Relaxed surfaces of LaInBiAs (P21/m)

Miller indices refer to the conventional cell with roughly a = 4.5 Å, b = 4.3 Å, c = 11.9 Å, beta = 99.6°. A slab's termination, or an adsorbate's site, needn't be the most stable one. Unless it was free, the lattice is the bulk crystal's, which may come from another functional.

A (11-2) slab (8 As, 8 Bi, 8 In and 8 La atoms), relaxed in r2SCAN+rVV10:
32
Lattice="6.2271 0 0 -1.2352 12.6017 0 0 0 25.0102" pbc="T T F"
Bi 1.919 12.027 8.026
Bi -1.175 11.985 8.064
In -0.141 5.513 8.181
La 3.446 8.996 8.191
As 1.631 3.417 8.352
As 0.251 8.143 8.401
In 3.194 5.585 8.613
La 4.779 2.462 8.684
La 0.361 10.219 10.742
In 1.987 7.033 10.851
Bi 0.046 0.585 11.002
Bi 3.18 0.584 10.99
As 4.781 4.485 11.094
In 5.306 7.127 11.107
As 3.432 9.383 11.09
La 1.644 3.692 11.451
La 3.49 11.321 13.559
As 1.702 5.629 13.92
In -0.172 7.885 13.903
As 0.352 10.527 13.917
Bi 0.096 1.826 14.008
Bi 3.189 1.827 14.02
In 3.147 7.979 14.159
La 4.772 4.793 14.268
La 0.354 12.55 16.326
In 1.94 9.427 16.398
As 4.883 6.869 16.609
As 3.503 11.595 16.658
La 1.688 6.017 16.819
In 5.275 9.499 16.829
Bi 0.081 3.027 16.946
Bi 3.215 2.985 16.984

A (101) slab (6 As, 6 Bi, 6 In and 6 La atoms), relaxed in r2SCAN+rVV10:
24
Lattice="4.3528 0 0 0 13.2545 0 0 0 25.8267" pbc="T T F"
In 1.088 4.173 7.544
Bi 3.265 10.778 7.716
As 3.265 6.068 7.964
La 3.265 1.2 9.009
La 1.088 8.112 9.299
Bi 1.088 11.623 9.65
In 3.265 4.916 10.278
As 1.088 2.643 10.474
As 3.265 8.579 11.562
In 1.088 5.979 11.904
Bi 3.265 12.816 11.936
La 3.265 2.916 12.843
La 1.088 10.338 12.984
Bi 1.088 0.439 13.89
In 3.265 7.276 13.923
As 1.088 4.676 14.265
As 3.265 10.612 15.352
In 1.088 8.339 15.549
Bi 3.265 1.631 16.176
La 3.265 5.143 16.528
La 1.088 12.054 16.818
As 1.088 7.187 17.862
Bi 1.088 2.477 18.111
In 3.265 9.082 18.282

A (001) slab (4 As, 4 Bi, 4 In and 4 La atoms), relaxed in r2SCAN+rVV10 with the first 4 atoms held:
16
Lattice="4.4531 0 0 0 8.7055 0 0 0 27.2587" pbc="T T F"
Bi 3.345 1.088 13.663
Bi 1.109 3.265 13.688
Bi 3.345 5.441 13.663
Bi 1.109 7.617 13.688
In 3.341 1.002 7.983
In 1.113 3.265 8.012
In 3.341 5.527 7.983
As 3.343 7.617 10.062
As 3.342 3.265 10.171
La 1.116 1.05 10.982
La 1.116 5.479 10.982
La 3.338 7.617 16.271
La 3.339 3.265 16.544
As 1.112 1.005 17.16
As 1.112 5.524 17.16
In 1.113 7.617 18.973

A (100) slab (6 As, 6 Bi, 6 In and 6 La atoms), relaxed in r2SCAN+rVV10:
24
Lattice="4.3528 0 0 0 11.7772 0 0 0 27.4662" pbc="T T F"
In 1.088 5.729 7.9
Bi 1.088 11.619 7.975
La 3.265 2.734 8.354
As 3.265 7.388 8.794
Bi 3.265 11.708 10.135
As 1.088 3.448 10.216
In 3.265 5.661 10.727
La 1.088 8.877 10.723
La 3.265 2.859 12.424
Bi 1.088 0.182 12.643
In 1.088 6.009 12.593
As 3.265 8.528 13.06
As 1.088 3.977 14.407
Bi 3.265 0.546 14.823
In 3.265 6.496 14.873
La 1.088 9.646 15.042
La 3.265 3.628 16.743
In 1.088 6.844 16.739
Bi 1.088 0.797 17.331
As 3.265 9.058 17.25
As 1.088 5.117 18.672
La 1.088 9.772 19.112
Bi 3.265 0.886 19.491
In 3.265 6.777 19.566

A (001) slab (4 As, 4 Bi, 4 In and 4 La atoms), relaxed in r2SCAN+rVV10:
16
Lattice="4.3528 0 0 0 8.9062 0 0 0 27.351" pbc="T T F"
In 3.265 3.24 7.957
In 1.088 5.618 8.262
As 1.088 3.357 10.15
As 1.088 7.603 10.145
La 3.265 0.95 10.663
La 3.265 5.52 11.084
Bi 1.088 1.1 13.42
Bi 3.265 7.86 13.593
Bi 1.088 5.499 13.758
Bi 3.265 3.353 13.931
La 1.088 7.839 16.267
La 1.088 3.503 16.688
As 3.265 1.097 17.201
As 3.265 5.756 17.206
In 3.265 7.741 19.089
In 1.088 1.213 19.394
